Relaxed surfaces of CsSc3O5 (Pnma)

Miller indices refer to the conventional cell with roughly a = 10.0 Å, b = 3.2 Å, c = 16.0 Å. A slab's termination, or an adsorbate's site, needn't be the most stable one. Unless it was free, the lattice is the bulk crystal's, which may come from another functional.

A (101) slab (8 Cs, 40 O and 24 Sc atoms), relaxed in r2SCAN:
72
Lattice="3.2401 0 0 0 18.862 0 0 0 31.9557" pbc="T T F"
O 0.81 8.936 8.345
Cs 2.43 2.737 8.394
O 0.81 16.352 8.497
Cs 0.81 11.865 8.646
Sc 2.43 17.616 8.718
O 0.81 0.117 8.952
Sc 2.43 8.483 9.308
O 2.43 6.383 9.565
O 2.43 14.284 10.304
Sc 0.81 15.478 10.329
O 2.43 10.238 10.437
O 0.81 3.868 10.489
Sc 0.81 5.926 10.637
O 2.43 17.208 10.701
Sc 0.81 0.178 11.072
O 2.43 1.33 11.264
O 0.81 7.932 11.429
Sc 2.43 3.367 11.798
Sc 0.81 10.141 11.752
O 0.81 12.234 12.036
Sc 2.43 13.383 12.234
O 2.43 5.494 12.352
O 0.81 15.291 12.486
Sc 2.43 7.678 12.935
Sc 2.43 16.836 12.946
O 0.81 18.111 12.916
O 0.81 3.208 13.122
O 2.43 9.674 13.098
Sc 0.81 5.06 14.034
O 0.81 7.124 14.121
O 2.43 13.554 14.235
Cs 2.43 1.382 14.745
Sc 0.81 14.758 14.804
O 2.43 16.191 14.82
O 2.43 4.671 15.218
Cs 0.81 11.176 15.228
Cs 2.43 7.686 16.727
O 0.81 14.191 16.738
O 0.81 2.671 17.136
Sc 2.43 4.104 17.152
Cs 0.81 17.48 17.211
O 0.81 5.308 17.721
O 2.43 11.738 17.835
Sc 2.43 13.802 17.922
O 2.43 15.654 18.834
O 0.81 9.188 18.858
O 2.43 0.751 19.04
Sc 0.81 2.026 19.01
Sc 0.81 11.184 19.02
O 2.43 3.571 19.469
O 0.81 13.368 19.604
Sc 0.81 5.479 19.722
O 2.43 6.628 19.92
Sc 2.43 8.721 20.204
Sc 0.81 15.495 20.158
O 2.43 10.93 20.526
O 0.81 17.532 20.692
Sc 2.43 18.684 20.884
O 0.81 1.654 21.254
Sc 2.43 12.936 21.318
O 0.81 8.624 21.518
O 2.43 14.993 21.466
Sc 2.43 3.384 21.627
O 0.81 4.578 21.652
O 0.81 12.479 22.39
Sc 0.81 10.379 22.648
O 2.43 18.745 23.004
Sc 0.81 1.246 23.238
Cs 2.43 6.997 23.31
O 2.43 2.51 23.459
O 2.43 9.925 23.611
Cs 0.81 16.125 23.562

A (013) slab (16 Cs, 80 O and 48 Sc atoms), relaxed in r2SCAN with the first 60 atoms held:
144
Lattice="10.0188 0 0 0 18.7052 0 0 0 27.9496" pbc="T T F"
Sc 1.884 5.592 11.764
Sc 1.446 8.779 11.806
Sc 3.126 14.945 11.764
Sc 3.563 18.132 11.806
Sc 4.038 2.666 11.88
Sc 0.971 12.018 11.88
Cs 5.345 6.505 12.319
Cs 9.683 15.858 12.319
O 5.769 3.556 12.422
O 9.259 12.909 12.422
O 5.246 0.684 12.571
O 0.237 6.985 12.611
O 9.782 10.036 12.571
O 4.773 16.338 12.611
O 0.76 4.112 12.76
O 4.249 13.465 12.76
Cs 0.335 1.163 12.862
Cs 4.674 10.516 12.862
Sc 9.048 5.003 13.301
Sc 5.981 14.356 13.301
Sc 6.893 2.077 13.418
Sc 8.572 8.242 13.376
Sc 8.135 11.429 13.418
Sc 6.456 17.595 13.376
O 3.214 2.584 13.727
O 2.672 5.74 13.75
O 2.127 8.832 13.734
O 1.796 11.937 13.727
O 2.337 15.093 13.75
O 2.882 18.184 13.734
O 7.682 0.245 14.2
O 8.223 3.401 14.223
O 7.891 6.506 14.216
O 7.347 9.597 14.2
O 6.805 12.753 14.223
O 7.137 15.859 14.216
Sc 1.884 3.908 14.532
Sc 3.126 13.261 14.532
Sc 4.038 0.982 14.648
Sc 1.446 7.095 14.574
Sc 0.971 10.335 14.648
Sc 3.563 16.448 14.574
Cs 5.345 4.822 15.087
Cs 9.683 14.174 15.087
O 5.769 1.873 15.19
O 9.259 11.225 15.19
O 9.782 8.353 15.339
O 5.246 17.705 15.339
O 0.237 5.301 15.379
O 4.773 14.654 15.379
O 0.76 2.429 15.528
O 4.249 11.781 15.528
Cs 4.674 8.832 15.631
Cs 0.335 18.185 15.631
Sc 9.048 3.319 16.07
Sc 8.572 6.559 16.144
Sc 5.981 12.672 16.07
Sc 6.456 15.911 16.144
Sc 6.893 0.393 16.186
Sc 8.135 9.745 16.186
Cs 5.307 7.664 7.827
Cs 9.721 17.016 7.827
O 3.149 2.732 8.294
O 3.291 5.951 8.342
O 2.475 8.928 8.32
O 1.861 12.084 8.294
O 1.718 15.304 8.342
O 2.534 18.28 8.32
Sc 3.581 1.043 9.107
Sc 4.059 4.305 9.086
Sc 2.042 7.201 9.134
Sc 1.428 10.396 9.107
Sc 0.95 13.657 9.086
Sc 2.967 16.553 9.134
Cs 0.525 3.009 9.446
O 5.975 4.871 9.399
Cs 4.484 12.362 9.446
O 9.054 14.223 9.399
O 0.701 5.81 9.999
O 0.155 8.597 10.026
O 4.308 15.163 9.999
O 4.854 17.95 10.026
O 5.281 2.174 10.06
O 9.747 11.526 10.06
Sc 6.816 3.715 10.731
Sc 9.168 6.748 10.735
Sc 8.212 13.067 10.731
Sc 5.86 16.101 10.735
Sc 6.318 0.589 10.787
Sc 8.711 9.942 10.787
O 2.857 1.141 11.02
O 3.248 4.295 10.988
O 2.153 10.494 11.02
O 1.761 13.648 10.988
O 2.677 7.386 11.069
O 2.332 16.738 11.069
O 7.704 1.9 11.392
O 8.219 5.111 11.448
O 7.324 11.252 11.392
O 6.81 14.464 11.448
O 7.869 8.174 11.476
O 7.159 17.527 11.476
O 3.209 0.874 16.501
O 2.15 7.163 16.473
O 1.8 10.226 16.501
O 2.86 16.516 16.473
O 2.695 4.085 16.558
O 2.315 13.438 16.558
O 7.866 4.844 16.929
O 7.341 7.952 16.881
O 7.162 14.197 16.929
O 7.687 17.304 16.881
O 8.258 1.69 16.961
O 6.771 11.043 16.961
Sc 1.807 2.27 17.219
Sc 1.308 5.396 17.163
Sc 0.851 8.589 17.214
Sc 3.203 11.623 17.219
Sc 3.701 14.748 17.163
Sc 4.159 17.942 17.214
O 0.272 3.811 17.89
O 9.863 6.74 17.924
O 4.737 13.164 17.89
O 5.165 16.093 17.924
O 5.711 0.175 17.951
O 9.317 9.527 17.951
Cs 5.535 2.976 18.504
Cs 9.494 12.329 18.504
O 0.965 1.115 18.551
O 4.044 10.467 18.551
Sc 8.591 4.942 18.843
Sc 7.977 8.137 18.815
Sc 6.438 14.295 18.843
Sc 7.051 17.489 18.815
Sc 9.069 1.68 18.864
Sc 5.96 11.033 18.864
O 8.301 0.034 19.608
O 7.544 6.41 19.629
O 6.727 9.386 19.608
O 7.484 15.763 19.629
O 8.158 3.253 19.656
O 6.87 12.606 19.656
Cs 4.712 7.674 20.122
Cs 0.298 17.027 20.122

A (210) slab (16 Cs, 80 O and 48 Sc atoms), relaxed in r2SCAN with the first 68 atoms held:
144
Lattice="11.9319 0 0 0 15.9811 0 0 0 29.4485" pbc="T T F"
Sc 8.867 2.923 12.346
Sc 2.901 5.067 12.346
O 3.106 8.859 12.479
Cs 6.124 9.845 12.502
Cs 0.158 14.127 12.502
O 9.072 15.113 12.479
O 0.241 9.284 12.555
O 9.248 9.755 12.593
O 3.282 14.217 12.593
O 6.207 14.688 12.555
O 4.018 3.518 13.069
O 7.044 3.67 13.097
O 1.078 4.321 13.097
O 9.984 4.473 13.069
Sc 10.277 8.169 13.259
Sc 4.312 15.803 13.259
Sc 7.62 0.179 13.469
Sc 1.654 7.812 13.469
O 10.854 11.661 13.631
O 4.888 12.311 13.631
O 1.948 11.508 13.659
O 7.914 12.464 13.659
O 8.65 1.764 14.135
O 2.684 6.226 14.135
O 2.86 0.868 14.249
O 5.725 1.293 14.173
Cs 11.774 1.854 14.226
Cs 5.808 6.136 14.226
O 11.691 6.697 14.173
O 8.826 7.122 14.249
Sc 9.03 10.914 14.381
Sc 3.065 13.058 14.381
Sc 0.376 10.618 14.572
Sc 6.342 13.354 14.572
Sc 3.831 2.627 14.877
Sc 9.797 5.363 14.877
Sc 7.108 2.923 15.067
Sc 1.142 5.067 15.067
O 1.346 8.859 15.199
Cs 4.364 9.845 15.222
Cs 10.33 14.127 15.222
O 7.312 15.113 15.199
O 10.413 9.284 15.276
O 7.489 9.755 15.313
O 1.523 14.217 15.313
O 4.447 14.688 15.276
O 2.258 3.518 15.789
O 5.284 3.67 15.817
O 11.25 4.321 15.817
O 8.224 4.473 15.789
Sc 8.518 8.169 15.979
Sc 2.552 15.803 15.979
Sc 5.861 0.179 16.19
Sc 11.827 7.812 16.19
O 0.188 11.508 16.38
O 9.094 11.661 16.352
O 3.128 12.311 16.352
O 6.154 12.464 16.38
O 3.965 1.293 16.893
O 6.89 1.764 16.856
Cs 10.014 1.854 16.947
Cs 4.048 6.136 16.947
O 0.924 6.226 16.856
O 9.931 6.697 16.893
O 1.1 0.868 16.97
O 7.066 7.122 16.97
Sc 7.271 10.914 17.102
Sc 1.305 13.058 17.102
Cs 8.991 10.324 7.622
Cs 3.025 13.648 7.622
O 2.322 11.092 8.163
O 8.288 12.879 8.163
O 5.322 11.694 8.258
O 11.288 12.278 8.258
Sc 3.978 10.541 9.085
Sc 0.579 10.994 9.087
Sc 6.545 12.977 9.087
Sc 9.943 13.431 9.085
O 4.658 8.694 9.692
O 10.624 15.278 9.692
O 10.966 9.703 9.87
O 5 14.269 9.87
Cs 0.716 1.246 10.067
Cs 6.682 6.745 10.067
O 1.79 9.163 10.108
O 7.756 14.809 10.108
Sc 9.23 0.154 10.746
Sc 3.264 7.837 10.746
Sc 0.088 8.293 10.733
Sc 6.054 15.678 10.733
O 3.683 11.447 10.914
O 9.649 12.525 10.914
O 0.606 11.668 10.988
O 6.572 12.303 10.988
O 10.079 1.97 11.144
O 4.113 6.021 11.144
O 4.609 0.906 11.568
O 7.337 1.334 11.58
O 1.371 6.656 11.58
O 10.575 7.085 11.568
Sc 10.662 10.961 11.617
Sc 4.696 13.011 11.617
Sc 2.111 10.614 11.824
Sc 8.077 13.358 11.824
Sc 5.627 2.463 12.365
Sc 11.593 5.527 12.365
Sc 10.511 10.454 17.084
Sc 4.545 13.518 17.084
Sc 2.095 2.623 17.625
Sc 8.061 5.367 17.625
Sc 5.476 2.97 17.831
Sc 11.442 5.02 17.831
O 11.529 8.896 17.881
O 8.801 9.325 17.868
O 2.835 14.647 17.868
O 5.563 15.075 17.881
O 6.059 9.961 18.304
O 0.093 14.011 18.304
O 0.523 3.456 18.534
O 3.6 3.678 18.461
O 9.566 4.313 18.461
O 6.489 4.534 18.534
Sc 4.118 0.303 18.715
Sc 10.084 7.688 18.715
Sc 6.908 8.145 18.702
Sc 0.942 15.827 18.702
O 2.416 1.173 19.34
O 8.382 6.818 19.34
Cs 3.49 9.236 19.382
Cs 9.456 14.736 19.382
O 5.172 1.713 19.579
O 11.138 6.278 19.579
O 11.481 0.704 19.757
O 5.515 7.287 19.757
Sc 0.229 2.55 20.363
Sc 3.627 3.004 20.361
Sc 9.593 4.987 20.361
Sc 6.195 5.44 20.363
O 10.816 3.704 21.19
O 4.85 4.287 21.19
O 1.885 3.102 21.285
O 7.85 4.889 21.285
Cs 7.147 2.333 21.826
Cs 1.181 5.657 21.826

A (001) slab (8 Cs, 40 O and 24 Sc atoms), relaxed in r2SCAN:
72
Lattice="6.4803 0 0 0 10.0188 0 0 0 31.7105" pbc="T T F"
Cs 0.799 4.549 7.798
O 2.434 10.009 8.327
O 5.674 10.01 8.326
O 4.056 7.15 8.497
O 0.815 7.157 8.505
Sc 0.814 1.104 9.002
Sc 4.054 1.136 8.988
Sc 2.441 8.114 9.005
Sc 5.67 8.115 9.005
O 2.43 2.402 9.585
O 5.677 2.402 9.585
Cs 4.045 4.908 10.271
O 0.814 0.446 10.824
O 4.054 0.467 10.813
O 2.449 8.002 11.054
O 5.661 8.002 11.054
Sc 2.426 1.674 11.615
Sc 5.682 1.674 11.615
Sc 0.815 8.762 12.037
Sc 4.055 8.806 12.055
O 4.054 2.557 12.547
O 0.814 2.523 12.578
O 2.444 0.132 13.154
O 5.665 0.132 13.154
Cs 2.428 5.137 13.687
Cs 5.682 5.133 13.683
O 0.814 7.744 13.753
O 4.054 7.742 13.752
Sc 0.814 1.411 14.407
Sc 4.054 1.411 14.4
Sc 2.436 8.597 14.854
Sc 5.673 8.596 14.853
O 2.437 2.304 15.232
O 5.672 2.304 15.233
O 0.814 9.758 15.546
O 4.054 9.764 15.543
O 0.815 4.749 16.145
O 4.055 4.754 16.148
O 2.438 7.313 16.458
O 5.673 7.313 16.458
Sc 2.437 3.587 16.837
Sc 5.674 3.588 16.837
Sc 0.815 6.421 17.284
Sc 4.055 6.421 17.291
O 0.815 2.735 17.938
O 4.055 2.733 17.939
Cs 2.427 0.124 18.008
Cs 5.682 0.128 18.003
O 2.445 5.141 18.537
O 5.666 5.142 18.536
O 0.815 7.533 19.112
O 4.055 7.567 19.144
Sc 4.054 3.797 19.635
Sc 0.814 3.753 19.653
Sc 2.428 6.684 20.076
Sc 5.683 6.683 20.076
O 2.448 2.993 20.637
O 5.66 2.993 20.637
O 0.815 5.456 20.867
O 4.055 5.476 20.878
Cs 4.064 9.917 21.419
O 2.432 7.412 22.106
O 5.68 7.411 22.106
Sc 2.44 3.106 22.686
Sc 5.668 3.105 22.686
Sc 0.815 6.113 22.689
Sc 4.055 6.145 22.703
O 0.814 2.147 23.186
O 4.053 2.14 23.193
O 2.435 5 23.364
O 5.675 5 23.364
Cs 0.831 9.559 23.893
